Relaxed structures from a DFT study of an adlayer of atomic N on Rh(211)

They can include metastable forms and reference structures, such as a clean host or a free molecule. Learned potentials proposed many of the starting structures, and made any amorphous part.

A slab (N14Rh72), relaxed in rev-vdW-DF2 with the first 36 atoms held:
86
Lattice="10.4379 0 0 -2.0876 10.227 0 0 0 25" pbc="T T F"
Rh 9.394 0.852 6
Rh 7.307 2.557 6
Rh 5.219 4.261 6
Rh 3.131 5.966 6
Rh 1.044 7.67 6
Rh -1.044 9.375 6
Rh 3.479 0 6.778
Rh 1.392 1.704 6.778
Rh -0.696 3.409 6.778
Rh 7.654 5.114 6.778
Rh 5.567 6.818 6.778
Rh 3.479 8.523 6.778
Rh 5.915 0.852 7.556
Rh 3.827 2.557 7.556
Rh 1.74 4.261 7.556
Rh -0.348 5.966 7.556
Rh 8.002 7.67 7.556
Rh 5.915 9.375 7.556
Rh 0 0 8.334
Rh 8.35 1.704 8.334
Rh 6.263 3.409 8.334
Rh 4.175 5.114 8.334
Rh 2.088 6.818 8.334
Rh 0 8.523 8.334
Rh 2.436 0.852 9.112
Rh 0.348 2.557 9.112
Rh 8.698 4.261 9.112
Rh 6.611 5.966 9.112
Rh 4.523 7.67 9.112
Rh 2.436 9.375 9.112
Rh 6.959 0 9.89
Rh 4.871 1.704 9.89
Rh 2.783 3.409 9.89
Rh 0.696 5.114 9.89
Rh -1.392 6.818 9.89
Rh 6.959 8.523 9.89
Rh 9.404 0.838 10.612
Rh 7.283 2.553 10.602
Rh 5.219 4.26 10.619
Rh 3.119 5.966 10.613
Rh 1.018 7.669 10.644
Rh -1.038 9.378 10.639
Rh 1.402 1.72 11.399
Rh 9.738 3.386 11.375
Rh 7.654 5.091 11.444
Rh 5.555 6.811 11.415
Rh 3.456 8.525 11.413
Rh 1.372 10.208 11.424
Rh 5.871 0.822 12.147
Rh 3.794 2.521 12.166
Rh 1.788 4.234 12.162
Rh 7.989 7.644 12.244
Rh 5.862 9.338 12.21
Rh -0.349 5.855 12.348
Rh 8.329 1.782 12.921
Rh 6.184 3.335 13.027
Rh 4.151 5.122 12.967
Rh 2.155 6.871 13.002
Rh 0.126 0.208 13.137
Rh 0.141 8.634 13.249
N 8.683 0.027 13.745
Rh 0.287 2.98 13.803
N 8.644 8.566 13.82
N 0.466 6.64 13.934
Rh 6.513 5.824 14
Rh 4.39 7.862 14.077
Rh 2.657 9.931 14.245
Rh 2.508 1.441 14.289
Rh 8.441 4.056 14.362
N 5.251 4.398 14.448
N 3.369 6.267 14.423
N 7.323 2.509 14.494
N 0.611 1.385 14.632
N 0.849 9.788 14.577
Rh 8.989 6.734 14.945
Rh 6.887 8.338 14.887
Rh 7.204 0.488 15.172
Rh 5.088 2.278 15.232
Rh 3.221 4.535 15.437
Rh 0.606 5.166 15.401
N 3.292 2.594 15.54
N 5.155 8.823 15.489
N 7.143 6.617 15.61
N 5.417 0.533 15.825
N 9.193 4.953 15.786
N 1.846 4.85 16.605

A slab (N14Rh72), relaxed in rev-vdW-DF2 with the first 36 atoms held:
86
Lattice="10.4379 0 0 -2.0876 10.227 0 0 0 25" pbc="T T F"
Rh 9.394 0.852 6
Rh 7.307 2.557 6
Rh 5.219 4.261 6
Rh 3.131 5.966 6
Rh 1.044 7.67 6
Rh -1.044 9.375 6
Rh 3.479 0 6.778
Rh 1.392 1.704 6.778
Rh -0.696 3.409 6.778
Rh 7.654 5.114 6.778
Rh 5.567 6.818 6.778
Rh 3.479 8.523 6.778
Rh 5.915 0.852 7.556
Rh 3.827 2.557 7.556
Rh 1.74 4.261 7.556
Rh -0.348 5.966 7.556
Rh 8.002 7.67 7.556
Rh 5.915 9.375 7.556
Rh 0 0 8.334
Rh 8.35 1.704 8.334
Rh 6.263 3.409 8.334
Rh 4.175 5.114 8.334
Rh 2.088 6.818 8.334
Rh 0 8.523 8.334
Rh 2.436 0.852 9.112
Rh 0.348 2.557 9.112
Rh 8.698 4.261 9.112
Rh 6.611 5.966 9.112
Rh 4.523 7.67 9.112
Rh 2.436 9.375 9.112
Rh 6.959 0 9.89
Rh 4.871 1.704 9.89
Rh 2.783 3.409 9.89
Rh 0.696 5.114 9.89
Rh -1.392 6.818 9.89
Rh 6.959 8.523 9.89
Rh 9.397 0.852 10.599
Rh 7.308 2.549 10.607
Rh 5.205 4.28 10.63
Rh 1.051 7.674 10.624
Rh -1.026 9.369 10.619
Rh 3.117 5.965 10.655
Rh 3.491 0.001 11.412
Rh 1.4 1.711 11.42
Rh 9.734 3.386 11.438
Rh 7.627 5.112 11.426
Rh 5.551 6.823 11.403
Rh 3.483 8.523 11.419
Rh 5.891 0.816 12.2
Rh 3.846 2.561 12.177
Rh -0.415 5.895 12.226
Rh 7.964 7.692 12.179
Rh 5.892 9.349 12.191
Rh 1.732 4.216 12.258
Rh 0.026 0.027 12.904
Rh 6.264 3.374 12.921
Rh 8.357 1.666 12.996
Rh 4.153 5.082 12.993
Rh 2.137 6.85 13.05
Rh -0.038 8.628 12.996
N 0.261 6.848 13.795
Rh 2.524 1.112 13.941
Rh 6.627 5.99 13.872
Rh 8.554 4.17 14.131
Rh 2.493 9.49 14.061
Rh 0.301 2.579 14.237
Rh 4.794 7.904 14.21
N 9.629 0.914 14.383
N 7.297 2.612 14.371
N 4.858 5.975 14.489
N 0.627 9.582 14.527
N 2.898 7.706 14.575
Rh 4.987 1.997 14.743
Rh 0.608 5.207 14.847
Rh 8.954 7.064 14.869
Rh 7.162 0.458 15
Rh 2.978 3.892 15.143
Rh 7.341 9.216 15.096
N 1.886 2.251 15.276
N 7.817 5.578 15.254
N 5.33 0.287 15.503
N -0.529 3.783 15.469
N 5.516 8.917 15.617
N 4.475 3.212 15.948
N 2.048 5.219 15.961
N 8.645 8.422 16.032

A slab (N14Rh72), relaxed in rev-vdW-DF2 with the first 36 atoms held:
86
Lattice="10.4379 0 0 -2.0876 10.227 0 0 0 25" pbc="T T F"
Rh 9.394 0.852 6
Rh 7.307 2.557 6
Rh 5.219 4.261 6
Rh 3.131 5.966 6
Rh 1.044 7.67 6
Rh -1.044 9.375 6
Rh 3.479 0 6.778
Rh 1.392 1.704 6.778
Rh -0.696 3.409 6.778
Rh 7.654 5.114 6.778
Rh 5.567 6.818 6.778
Rh 3.479 8.523 6.778
Rh 5.915 0.852 7.556
Rh 3.827 2.557 7.556
Rh 1.74 4.261 7.556
Rh -0.348 5.966 7.556
Rh 8.002 7.67 7.556
Rh 5.915 9.375 7.556
Rh 0 0 8.334
Rh 8.35 1.704 8.334
Rh 6.263 3.409 8.334
Rh 4.175 5.114 8.334
Rh 2.088 6.818 8.334
Rh 0 8.523 8.334
Rh 2.436 0.852 9.112
Rh 0.348 2.557 9.112
Rh 8.698 4.261 9.112
Rh 6.611 5.966 9.112
Rh 4.523 7.67 9.112
Rh 2.436 9.375 9.112
Rh 6.959 0 9.89
Rh 4.871 1.704 9.89
Rh 2.783 3.409 9.89
Rh 0.696 5.114 9.89
Rh -1.392 6.818 9.89
Rh 6.959 8.523 9.89
Rh 9.398 0.849 10.614
Rh 7.301 2.541 10.603
Rh 5.2 4.262 10.623
Rh 3.129 5.961 10.643
Rh 1.05 7.662 10.631
Rh -1.035 9.367 10.644
Rh 1.384 1.685 11.437
Rh 9.719 3.387 11.429
Rh 7.623 5.108 11.406
Rh 5.557 6.821 11.404
Rh 3.498 8.523 11.381
Rh 1.397 10.216 11.395
Rh 5.883 0.787 12.163
Rh 3.801 2.519 12.229
Rh 1.692 4.224 12.248
Rh 7.988 7.735 12.166
Rh 5.888 9.336 12.19
Rh -0.41 5.941 12.25
Rh -0.002 0.028 12.988
Rh 8.293 1.662 12.978
Rh 6.262 3.359 12.954
Rh 0.025 8.68 13.024
Rh 4.289 5.265 13.212
Rh 2.259 7.075 13.179
N 2.364 5.203 13.745
N 4.517 3.379 13.836
Rh 6.83 6.127 13.762
N 0.33 6.89 13.768
Rh 2.502 1.128 14.097
Rh 8.456 4.15 14.061
Rh 0.202 2.443 14.224
Rh 2.769 9.825 14.35
N 7.339 2.617 14.436
Rh 5.074 8.112 14.436
N 9.484 0.9 14.469
N 0.847 9.6 14.476
N 5.236 6.2 14.642
N 3.155 7.983 14.572
Rh 0.307 5.077 14.902
Rh -1.393 7.13 14.893
Rh 2.59 3.74 15.105
Rh 7.458 0.579 15.275
Rh 4.734 2.146 15.363
Rh 7.549 9.261 15.358
N 8.925 5.276 15.491
N 0.784 3.427 15.72
N 5.623 0.57 15.795
N 2.928 1.954 15.784
N 5.728 9.035 15.936
N -1.585 8.38 16.186

A slab (N16Rh72), relaxed in rev-vdW-DF2 with the first 36 atoms held:
88
Lattice="10.4379 0 0 -2.0876 10.227 0 0 0 25" pbc="T T F"
Rh 9.394 0.852 6
Rh 7.307 2.557 6
Rh 5.219 4.261 6
Rh 3.131 5.966 6
Rh 1.044 7.67 6
Rh -1.044 9.375 6
Rh 3.479 0 6.778
Rh 1.392 1.704 6.778
Rh -0.696 3.409 6.778
Rh 7.654 5.114 6.778
Rh 5.567 6.818 6.778
Rh 3.479 8.523 6.778
Rh 5.915 0.852 7.556
Rh 3.827 2.557 7.556
Rh 1.74 4.261 7.556
Rh -0.348 5.966 7.556
Rh 8.002 7.67 7.556
Rh 5.915 9.375 7.556
Rh 0 0 8.334
Rh 8.35 1.704 8.334
Rh 6.263 3.409 8.334
Rh 4.175 5.114 8.334
Rh 2.088 6.818 8.334
Rh 0 8.523 8.334
Rh 2.436 0.852 9.112
Rh 0.348 2.557 9.112
Rh 8.698 4.261 9.112
Rh 6.611 5.966 9.112
Rh 4.523 7.67 9.112
Rh 2.436 9.375 9.112
Rh 6.959 0 9.89
Rh 4.871 1.704 9.89
Rh 2.783 3.409 9.89
Rh 0.696 5.114 9.89
Rh -1.392 6.818 9.89
Rh 6.959 8.523 9.89
Rh 9.379 0.851 10.616
Rh 7.301 2.556 10.622
Rh 5.202 4.267 10.645
Rh 3.126 5.956 10.648
Rh 1.051 7.656 10.631
Rh -1.025 9.358 10.627
Rh 1.382 1.682 11.42
Rh 9.721 3.386 11.426
Rh 7.652 5.146 11.367
Rh 5.557 6.811 11.431
Rh 3.483 8.514 11.415
Rh 1.384 10.187 11.391
Rh 5.956 0.757 12.224
Rh 3.758 2.55 12.237
Rh -0.433 5.877 12.238
Rh 7.978 7.7 12.161
Rh 5.909 9.343 12.204
Rh 1.664 4.18 12.325
Rh 8.331 10.226 12.918
Rh 4.23 5.122 13.049
Rh -0.03 8.562 13.014
Rh 8.383 1.744 13.062
Rh 6.488 3.667 13.056
Rh 2.194 6.91 13.179
N 5.276 2.161 13.299
N 0.292 6.811 13.72
Rh 2.526 0.852 13.903
N 2.353 5.024 13.945
Rh 6.973 6.144 14.014
Rh 0.399 2.36 14.212
Rh 4.806 7.8 14.17
Rh 2.71 9.606 14.229
Rh 8.946 4.253 14.339
N 9.541 0.834 14.412
N 7.546 2.852 14.482
N 5.169 5.941 14.492
N 0.824 9.402 14.552
N 2.964 7.758 14.721
Rh 7.435 8.733 14.883
Rh 3.153 3.433 15.027
Rh 7.49 0.29 15.085
N 1.969 1.962 15.287
Rh 5.667 2.338 15.313
N 8.116 5.636 15.397
Rh -0.85 6.955 15.433
Rh 0.992 4.832 15.499
N 5.654 0.396 15.583
N -0.316 3.481 15.649
N 5.667 8.7 15.608
N 8.666 8.366 16.139
N 4.502 3.361 16.222
N 0.547 6.24 16.489

A slab (N16Rh72), relaxed in rev-vdW-DF2 with the first 36 atoms held:
88
Lattice="10.4379 0 0 -2.0876 10.227 0 0 0 25" pbc="T T F"
Rh 9.394 0.852 6
Rh 7.307 2.557 6
Rh 5.219 4.261 6
Rh 3.131 5.966 6
Rh 1.044 7.67 6
Rh -1.044 9.375 6
Rh 3.479 0 6.778
Rh 1.392 1.704 6.778
Rh -0.696 3.409 6.778
Rh 7.654 5.114 6.778
Rh 5.567 6.818 6.778
Rh 3.479 8.523 6.778
Rh 5.915 0.852 7.556
Rh 3.827 2.557 7.556
Rh 1.74 4.261 7.556
Rh -0.348 5.966 7.556
Rh 8.002 7.67 7.556
Rh 5.915 9.375 7.556
Rh 0 0 8.334
Rh 8.35 1.704 8.334
Rh 6.263 3.409 8.334
Rh 4.175 5.114 8.334
Rh 2.088 6.818 8.334
Rh 0 8.523 8.334
Rh 2.436 0.852 9.112
Rh 0.348 2.557 9.112
Rh 8.698 4.261 9.112
Rh 6.611 5.966 9.112
Rh 4.523 7.67 9.112
Rh 2.436 9.375 9.112
Rh 6.959 0 9.89
Rh 4.871 1.704 9.89
Rh 2.783 3.409 9.89
Rh 0.696 5.114 9.89
Rh -1.392 6.818 9.89
Rh 6.959 8.523 9.89
Rh 9.386 0.851 10.623
Rh 7.299 2.547 10.639
Rh 5.224 4.269 10.637
Rh 3.131 5.973 10.641
Rh 1.052 7.672 10.619
Rh -1.03 9.355 10.639
Rh 1.368 1.678 11.415
Rh 9.726 3.4 11.421
Rh 7.633 5.098 11.436
Rh 5.567 6.817 11.422
Rh 3.492 8.529 11.422
Rh 1.4 10.202 11.395
Rh 5.896 0.817 12.181
Rh 3.78 2.496 12.156
Rh -0.411 5.933 12.206
Rh 7.978 7.686 12.168
Rh 5.9 9.355 12.206
Rh 1.676 4.21 12.276
Rh 8.349 1.698 13.035
Rh 8.328 10.2 12.956
Rh 6.26 3.394 13.134
Rh 4.226 5.189 13.104
Rh 2.17 6.96 13.136
Rh 0 8.627 13.051
N 4.427 3.365 13.743
N 0.287 6.844 13.741
N 2.342 5.136 13.844
Rh 2.607 0.93 13.908
Rh 7.004 6.03 13.99
Rh 0.457 2.39 14.072
Rh 8.998 4.261 14.134
Rh 4.868 7.748 14.15
Rh 2.903 9.769 14.348
N 9.565 0.904 14.4
N 7.64 2.917 14.408
N 0.986 9.495 14.497
N 5.222 5.927 14.609
N 3.031 7.857 14.611
Rh 7.642 8.494 14.866
Rh 7.793 0.072 15.079
N 1.922 1.973 15.339
N 8.295 5.618 15.29
N -0.113 3.674 15.386
Rh 3.623 2.821 15.464
Rh 6.15 2.162 15.557
Rh 1.482 4.644 15.553
Rh -0.609 6.858 15.557
N 5.88 8.489 15.611
N 5.981 0.276 15.765
N -1.56 8.276 16.165
N 0.92 6.139 16.379
N 4.956 2.931 16.698

A slab (N16Rh72), relaxed in rev-vdW-DF2 with the first 36 atoms held:
88
Lattice="10.4379 0 0 -2.0876 10.227 0 0 0 25" pbc="T T F"
Rh 9.394 0.852 6
Rh 7.307 2.557 6
Rh 5.219 4.261 6
Rh 3.131 5.966 6
Rh 1.044 7.67 6
Rh -1.044 9.375 6
Rh 3.479 0 6.778
Rh 1.392 1.704 6.778
Rh -0.696 3.409 6.778
Rh 7.654 5.114 6.778
Rh 5.567 6.818 6.778
Rh 3.479 8.523 6.778
Rh 5.915 0.852 7.556
Rh 3.827 2.557 7.556
Rh 1.74 4.261 7.556
Rh -0.348 5.966 7.556
Rh 8.002 7.67 7.556
Rh 5.915 9.375 7.556
Rh 0 0 8.334
Rh 8.35 1.704 8.334
Rh 6.263 3.409 8.334
Rh 4.175 5.114 8.334
Rh 2.088 6.818 8.334
Rh 0 8.523 8.334
Rh 2.436 0.852 9.112
Rh 0.348 2.557 9.112
Rh 8.698 4.261 9.112
Rh 6.611 5.966 9.112
Rh 4.523 7.67 9.112
Rh 2.436 9.375 9.112
Rh 6.959 0 9.89
Rh 4.871 1.704 9.89
Rh 2.783 3.409 9.89
Rh 0.696 5.114 9.89
Rh -1.392 6.818 9.89
Rh 6.959 8.523 9.89
Rh 9.387 0.842 10.63
Rh 7.304 2.546 10.615
Rh 5.221 4.281 10.616
Rh 3.129 5.975 10.631
Rh 1.048 7.667 10.634
Rh -1.035 9.359 10.64
Rh 1.386 1.69 11.439
Rh 9.722 3.386 11.424
Rh 7.644 5.113 11.416
Rh 5.56 6.819 11.441
Rh 3.484 8.516 11.422
Rh 1.383 10.208 11.364
Rh 3.901 2.565 12.167
Rh -0.419 5.905 12.243
Rh 7.975 7.677 12.189
Rh 5.877 9.327 12.24
Rh 5.902 0.782 12.265
Rh 1.678 4.173 12.279
Rh 6.328 3.5 12.953
Rh 4.199 5.093 12.958
Rh 8.326 10.195 12.966
Rh 8.397 1.701 13.058
Rh 2.153 6.891 13.135
Rh 0.006 8.649 13.058
N 4.707 1.515 13.64
N 0.266 6.868 13.729
Rh 2.739 0.954 13.91
N 2.349 5.053 13.859
Rh 6.83 5.903 14.002
Rh 4.759 7.569 14.248
Rh 0.539 2.236 14.281
N 7.53 2.914 14.319
Rh 9.037 4.157 14.334
Rh 2.729 9.438 14.276
N 9.525 0.839 14.438
N 0.803 9.473 14.639
N 4.996 5.63 14.672
N 2.913 7.627 14.789
Rh 7.491 8.455 14.772
N 2.393 2.505 14.95
Rh 7.671 0.046 15.083
Rh 5.864 2.109 15.242
Rh 3.776 3.935 15.322
N 8.093 5.498 15.307
Rh -0.807 6.756 15.449
Rh 1.217 4.629 15.535
N 5.84 0.179 15.591
N -0.234 3.409 15.635
N 5.757 8.441 15.597
N 8.712 8.199 16.07
N 4.928 3.099 16.421
N 0.648 6.073 16.4

A slab (N18Rh72), relaxed in rev-vdW-DF2 with the first 36 atoms held:
90
Lattice="10.4379 0 0 -2.0876 10.227 0 0 0 25" pbc="T T F"
Rh 9.394 0.852 6
Rh 7.307 2.557 6
Rh 5.219 4.261 6
Rh 3.131 5.966 6
Rh 1.044 7.67 6
Rh -1.044 9.375 6
Rh 3.479 0 6.778
Rh 1.392 1.704 6.778
Rh -0.696 3.409 6.778
Rh 7.654 5.114 6.778
Rh 5.567 6.818 6.778
Rh 3.479 8.523 6.778
Rh 5.915 0.852 7.556
Rh 3.827 2.557 7.556
Rh 1.74 4.261 7.556
Rh -0.348 5.966 7.556
Rh 8.002 7.67 7.556
Rh 5.915 9.375 7.556
Rh 0 0 8.334
Rh 8.35 1.704 8.334
Rh 6.263 3.409 8.334
Rh 4.175 5.114 8.334
Rh 2.088 6.818 8.334
Rh 0 8.523 8.334
Rh 2.436 0.852 9.112
Rh 0.348 2.557 9.112
Rh 8.698 4.261 9.112
Rh 6.611 5.966 9.112
Rh 4.523 7.67 9.112
Rh 2.436 9.375 9.112
Rh 6.959 0 9.89
Rh 4.871 1.704 9.89
Rh 2.783 3.409 9.89
Rh 0.696 5.114 9.89
Rh -1.392 6.818 9.89
Rh 6.959 8.523 9.89
Rh 9.391 0.848 10.631
Rh 7.307 2.556 10.606
Rh 5.219 4.261 10.606
Rh 3.128 5.961 10.631
Rh 1.044 7.67 10.606
Rh -1.044 9.375 10.606
Rh 1.381 1.674 11.412
Rh 9.714 3.392 11.412
Rh 7.636 5.091 11.438
Rh 5.556 6.787 11.412
Rh 3.452 8.506 11.412
Rh 1.373 10.204 11.438
Rh 5.877 0.79 12.229
Rh 3.774 2.507 12.229
Rh 1.665 4.17 12.249
Rh -0.385 5.904 12.229
Rh 7.949 7.621 12.229
Rh 5.84 9.284 12.249
Rh 6.286 3.438 13.026
Rh 0.023 8.551 13.026
Rh 0.038 0.027 13.077
Rh 8.369 1.747 13.077
Rh 4.213 5.141 13.077
Rh 2.107 6.861 13.077
N 6.527 1.643 13.833
N 4.479 3.315 13.834
N 2.338 4.995 13.833
N 0.264 6.757 13.833
N 8.654 8.428 13.834
N 6.513 10.109 13.833
Rh 2.561 0.975 14.042
Rh 8.797 4.408 14.042
Rh 6.736 6.089 14.042
Rh 2.534 9.521 14.042
Rh 0.368 2.58 14.102
Rh 4.543 7.694 14.102
N 0.828 0.792 14.702
N 8.962 2.673 14.703
N 5.003 5.906 14.703
N 2.7 7.786 14.703
N 4.018 0.658 15.144
N 8.193 5.771 15.145
Rh 6.95 0.017 15.347
Rh 2.804 3.401 15.348
Rh 0.688 5.13 15.347
Rh 6.98 8.514 15.348
Rh 5.283 2.208 15.681
Rh -0.979 7.32 15.681
N 1.004 3.357 15.84
N 5.18 8.472 15.84
N 6.376 1.106 16.632
N 3.986 3.058 16.634
N 0.114 6.219 16.633
N 8.162 8.172 16.634

A slab (N18Rh72), relaxed in rev-vdW-DF2 with the first 36 atoms held:
90
Lattice="10.4379 0 0 -2.0876 10.227 0 0 0 25" pbc="T T F"
Rh 9.394 0.852 6
Rh 7.307 2.557 6
Rh 5.219 4.261 6
Rh 3.131 5.966 6
Rh 1.044 7.67 6
Rh -1.044 9.375 6
Rh 3.479 0 6.778
Rh 1.392 1.704 6.778
Rh -0.696 3.409 6.778
Rh 7.654 5.114 6.778
Rh 5.567 6.818 6.778
Rh 3.479 8.523 6.778
Rh 5.915 0.852 7.556
Rh 3.827 2.557 7.556
Rh 1.74 4.261 7.556
Rh -0.348 5.966 7.556
Rh 8.002 7.67 7.556
Rh 5.915 9.375 7.556
Rh 0 0 8.334
Rh 8.35 1.704 8.334
Rh 6.263 3.409 8.334
Rh 4.175 5.114 8.334
Rh 2.088 6.818 8.334
Rh 0 8.523 8.334
Rh 2.436 0.852 9.112
Rh 0.348 2.557 9.112
Rh 8.698 4.261 9.112
Rh 6.611 5.966 9.112
Rh 4.523 7.67 9.112
Rh 2.436 9.375 9.112
Rh 6.959 0 9.89
Rh 4.871 1.704 9.89
Rh 2.783 3.409 9.89
Rh 0.696 5.114 9.89
Rh -1.392 6.818 9.89
Rh 6.959 8.523 9.89
Rh 5.216 4.264 10.633
Rh 3.135 5.97 10.612
Rh 1.044 7.677 10.622
Rh -1.052 9.378 10.633
Rh 9.368 0.84 10.669
Rh 7.302 2.544 10.651
Rh 1.381 1.687 11.428
Rh 9.733 3.39 11.424
Rh 7.663 5.096 11.377
Rh 5.538 6.811 11.421
Rh 3.474 8.521 11.414
Rh 1.368 10.191 11.432
Rh 3.8 2.54 12.185
Rh 1.716 4.216 12.18
Rh -0.398 5.904 12.243
Rh 7.904 7.58 12.163
Rh 5.872 9.317 12.219
Rh 5.939 0.761 12.301
Rh 4.258 5.135 12.994
Rh 2.159 6.9 13.039
Rh 10.391 0.085 13.123
Rh 6.433 3.655 13.095
Rh -0.031 8.531 13.104
Rh 8.393 1.812 13.212
N 5.22 2.15 13.401
N 2.444 5.047 13.744
N 8.537 8.507 13.687
N 0.305 6.73 13.807
Rh 2.531 0.943 13.891
Rh 0.661 2.789 14.121
Rh 6.692 6.093 14.145
Rh 8.874 4.41 14.181
Rh 2.406 9.403 14.304
N 9.867 1.386 14.392
N 7.58 2.977 14.544
Rh 4.441 7.479 14.602
Rh 5.045 10.14 14.647
N 0.538 9.505 14.726
N 4.878 5.605 14.82
N 2.409 2.504 14.908
N 2.548 7.498 14.934
N 0.098 4.344 15.065
Rh 7.222 8.611 15.152
N 8.076 5.745 15.326
Rh 5.845 2.194 15.377
N 5.455 0.303 15.464
Rh 3.608 4.054 15.524
Rh 1.241 5.86 15.594
N 5.407 8.615 15.743
N 4.834 3.126 16.52
N 2.52 5.027 16.624
Rh 8.815 6.962 16.593
N 8.353 8.723 16.565
N 0.077 6.555 16.866

A slab (N18Rh72), relaxed in rev-vdW-DF2 with the first 36 atoms held:
90
Lattice="10.4379 0 0 -2.0876 10.227 0 0 0 25" pbc="T T F"
Rh 9.394 0.852 6
Rh 7.307 2.557 6
Rh 5.219 4.261 6
Rh 3.131 5.966 6
Rh 1.044 7.67 6
Rh -1.044 9.375 6
Rh 3.479 0 6.778
Rh 1.392 1.704 6.778
Rh -0.696 3.409 6.778
Rh 7.654 5.114 6.778
Rh 5.567 6.818 6.778
Rh 3.479 8.523 6.778
Rh 5.915 0.852 7.556
Rh 3.827 2.557 7.556
Rh 1.74 4.261 7.556
Rh -0.348 5.966 7.556
Rh 8.002 7.67 7.556
Rh 5.915 9.375 7.556
Rh 0 0 8.334
Rh 8.35 1.704 8.334
Rh 6.263 3.409 8.334
Rh 4.175 5.114 8.334
Rh 2.088 6.818 8.334
Rh 0 8.523 8.334
Rh 2.436 0.852 9.112
Rh 0.348 2.557 9.112
Rh 8.698 4.261 9.112
Rh 6.611 5.966 9.112
Rh 4.523 7.67 9.112
Rh 2.436 9.375 9.112
Rh 6.959 0 9.89
Rh 4.871 1.704 9.89
Rh 2.783 3.409 9.89
Rh 0.696 5.114 9.89
Rh -1.392 6.818 9.89
Rh 6.959 8.523 9.89
Rh 9.387 0.853 10.624
Rh 7.295 2.546 10.619
Rh 5.21 4.248 10.619
Rh 3.134 5.959 10.623
Rh 1.044 7.675 10.616
Rh -1.039 9.376 10.616
Rh 1.383 1.681 11.406
Rh 9.71 3.394 11.406
Rh 7.628 5.081 11.438
Rh 5.559 6.784 11.406
Rh 3.458 8.509 11.406
Rh 1.378 10.21 11.415
Rh 1.663 4.187 12.213
Rh -0.384 5.916 12.191
Rh 7.961 7.625 12.191
Rh 5.857 9.286 12.213
Rh 5.834 0.749 12.294
Rh 3.742 2.457 12.294
Rh 0.066 0.118 13.045
Rh 2.19 6.907 13.044
Rh 8.387 1.791 13.069
Rh 6.313 3.471 13.086
Rh 4.252 5.168 13.068
Rh 0.078 8.619 13.05
N 6.563 1.641 13.84
N 4.469 3.35 13.839
N 2.351 5.04 13.764
N 0.34 6.745 13.754
N 8.627 8.5 13.755
N 6.554 10.13 13.765
Rh 8.842 4.49 14.068
Rh 6.804 6.152 14.068
Rh 0.384 2.655 14.17
Rh 4.611 7.726 14.169
Rh 2.348 0.779 14.687
N 8.956 2.746 14.698
N 5.073 5.916 14.697
Rh 2.38 9.275 14.687
N 0.478 0.823 14.86
N 2.797 7.452 14.86
N 0.457 9.084 14.997
N 8.321 5.932 15.12
Rh 6.879 0.116 15.181
Rh 4.919 1.765 15.222
Rh 2.912 3.356 15.181
Rh 0.779 5.318 15.326
Rh 7.139 8.646 15.327
Rh -0.815 7.526 15.614
N 1.113 3.548 15.751
N 5.338 8.618 15.751
N 5.231 0.052 16.101
N 3.179 1.728 16.101
N 0.192 6.353 16.636
N 8.271 8.279 16.634

A slab (N18Rh72), relaxed in rev-vdW-DF2 with the first 36 atoms held:
90
Lattice="10.4379 0 0 -2.0876 10.227 0 0 0 25" pbc="T T F"
Rh 9.394 0.852 6
Rh 7.307 2.557 6
Rh 5.219 4.261 6
Rh 3.131 5.966 6
Rh 1.044 7.67 6
Rh -1.044 9.375 6
Rh 3.479 0 6.778
Rh 1.392 1.704 6.778
Rh -0.696 3.409 6.778
Rh 7.654 5.114 6.778
Rh 5.567 6.818 6.778
Rh 3.479 8.523 6.778
Rh 5.915 0.852 7.556
Rh 3.827 2.557 7.556
Rh 1.74 4.261 7.556
Rh -0.348 5.966 7.556
Rh 8.002 7.67 7.556
Rh 5.915 9.375 7.556
Rh 0 0 8.334
Rh 8.35 1.704 8.334
Rh 6.263 3.409 8.334
Rh 4.175 5.114 8.334
Rh 2.088 6.818 8.334
Rh 0 8.523 8.334
Rh 2.436 0.852 9.112
Rh 0.348 2.557 9.112
Rh 8.698 4.261 9.112
Rh 6.611 5.966 9.112
Rh 4.523 7.67 9.112
Rh 2.436 9.375 9.112
Rh 6.959 0 9.89
Rh 4.871 1.704 9.89
Rh 2.783 3.409 9.89
Rh 0.696 5.114 9.89
Rh -1.392 6.818 9.89
Rh 6.959 8.523 9.89
Rh 9.376 0.846 10.622
Rh 7.302 2.546 10.623
Rh 5.222 4.274 10.617
Rh 3.121 5.973 10.644
Rh 1.039 7.664 10.645
Rh -1.042 9.365 10.621
Rh 1.402 1.695 11.418
Rh 9.725 3.393 11.425
Rh 7.661 5.106 11.418
Rh 5.559 6.791 11.404
Rh 3.459 8.512 11.414
Rh 1.367 10.192 11.393
Rh 3.891 2.562 12.163
Rh 7.952 7.615 12.229
Rh 5.878 0.786 12.278
Rh 1.688 4.175 12.263
Rh -0.391 5.928 12.29
Rh 5.878 9.371 12.271
Rh -0.003 0.044 12.942
Rh 6.319 3.508 12.951
Rh 4.191 5.07 12.972
Rh 8.379 1.701 13.082
Rh 2.092 6.888 13.206
Rh 0.008 8.638 13.168
N 4.69 1.538 13.648
N 8.534 8.573 13.831
Rh 2.735 0.98 13.942
N 2.35 5.042 13.861
N 0.216 6.831 13.894
Rh 4.682 7.511 14.001
Rh 6.782 5.931 14.104
N 5.842 8.994 14.146
Rh 0.537 2.303 14.187
Rh 9.033 4.196 14.238
N 7.525 2.958 14.321
Rh 2.708 9.407 14.274
N 9.561 0.963 14.458
N 4.945 5.618 14.714
N 0.818 9.534 14.735
N 2.935 7.629 14.819
N 2.413 2.542 14.977
N 8.206 5.575 15.233
Rh 5.878 2.108 15.255
Rh 7.796 0.253 15.439
Rh 3.861 3.936 15.369
Rh 1.306 4.513 15.528
Rh 7.431 8.331 15.545
N 5.877 0.193 15.571
N -0.255 3.414 15.584
Rh -0.564 6.56 15.793
N 5.012 3.128 16.477
N 0.963 5.927 16.579
N -1.573 7.801 16.561
N 6.504 9.401 16.694
